Relaxed crystal structures

LiZrTe2 (P-3m1), relaxed in r2SCAN:
{"group": "P-3m1", "cell": {"a": 4.036, "c": 7.137}, "sites": [["Zr", "1a", 0, 0, 0], ["Li", "1b", 0, 0, 0.5], ["Te", "2d", "1/3", "2/3", 0.2508]]}

NaZrTe2 (R-3m), relaxed in r2SCAN:
{"group": "R-3m", "cell": {"a": 4.097, "c": 23.271}, "sites": [["Zr", "3a", 0, 0, 0], ["Na", "3b", 0, 0, 0.5], ["Te", "6c", 0, 0, 0.2577]]}

CuZrTe2 (P-3m1), relaxed in r2SCAN:
{"group": "P-3m1", "cell": {"a": 4.06, "c": 6.564}, "sites": [["Zr", "1a", 0, 0, 0], ["Cu", "1b", 0, 0, 0.5], ["Te", "2d", "1/3", "2/3", 0.2709]]}

CuZrTe2 (P3m1), relaxed in r2SCAN:
{"group": "P3m1", "cell": {"a": 4.155, "c": 6.885}, "sites": [["Zr", "1a", 0, 0, 0], ["Te", "1b", "1/3", "2/3", 0.2429], ["Te", "1c", "2/3", "1/3", 0.7339], ["Cu", "1b", "1/3", "2/3", 0.6169]]}

LiZrTe2 (P63/mmc), relaxed in r2SCAN:
{"group": "P6_3/mmc", "cell": {"a": 3.978, "c": 14.725}, "sites": [["Li", "2a", 0, 0, 0], ["Zr", "2b", 0, 0, 0.25], ["Te", "4f", "1/3", "2/3", 0.1245]]}

LiZr2PTe2 (R-3m), relaxed in r2SCAN:
{"group": "R-3m", "cell": {"a": 3.918, "c": 30.561}, "sites": [["P", "3a", 0, 0, 0], ["Li", "3b", 0, 0, 0.5], ["Zr", "6c", 0, 0, 0.3772], ["Te", "6c", 0, 0, 0.2269]]}

LiZr2Te3 (R3m), relaxed in HSE06:
{"group": "R3m", "cell": {"a": 3.851, "c": 33.916}, "sites": [["Te", "3a", 0, 0, 0], ["Te", "3a", 0, 0, 0.1111], ["Te", "3a", 0, 0, 0.8886], ["Zr", "3a", 0, 0, 0.3899], ["Zr", "3a", 0, 0, 0.2767], ["Li", "3a", 0, 0, 0.4973]]}

LiZrTe2 (R-3m), relaxed in HSE06:
{"group": "R-3m", "cell": {"a": 3.988, "c": 21.623}, "sites": [["Zr", "3a", 0, 0, 0], ["Li", "3b", 0, 0, 0.5], ["Te", "6c", 0, 0, 0.2501]]}

LiZr2Te2S (R-3m), relaxed in HSE06:
{"group": "R-3m", "cell": {"a": 3.918, "c": 29.759}, "sites": [["S", "3a", 0, 0, 0], ["Li", "3b", 0, 0, 0.5], ["Zr", "6c", 0, 0, 0.3752], ["Te", "6c", 0, 0, 0.228]]}

LiZrTeSe (P3m1), relaxed in HSE06:
{"group": "P3m1", "cell": {"a": 3.842, "c": 6.95}, "sites": [["Zr", "1a", 0, 0, 0], ["Li", "1a", 0, 0, 0.5357], ["Te", "1b", "1/3", "2/3", 0.2669], ["Se", "1c", "2/3", "1/3", 0.766]]}

NaZrTeSe (R3m), relaxed in HSE06:
{"group": "R3m", "cell": {"a": 3.918, "c": 22.548}, "sites": [["Zr", "3a", 0, 0, 0], ["Na", "3a", 0, 0, 0.4856], ["Te", "3a", 0, 0, 0.2525], ["Se", "3a", 0, 0, 0.7363]]}

ZrTe3 (P21/m), relaxed in r2SCAN:
{"group": "P2_1/m", "cell": {"a": 5.952, "b": 3.979, "c": 10.477, "beta": 97.47}, "sites": [["Zr", "2e", 0.287, 0.25, 0.6622], ["Te", "2e", 0.7623, 0.25, 0.552], ["Te", "2e", 0.4395, 0.25, 0.1758], ["Te", "2e", 0.9088, 0.25, 0.1726]]}
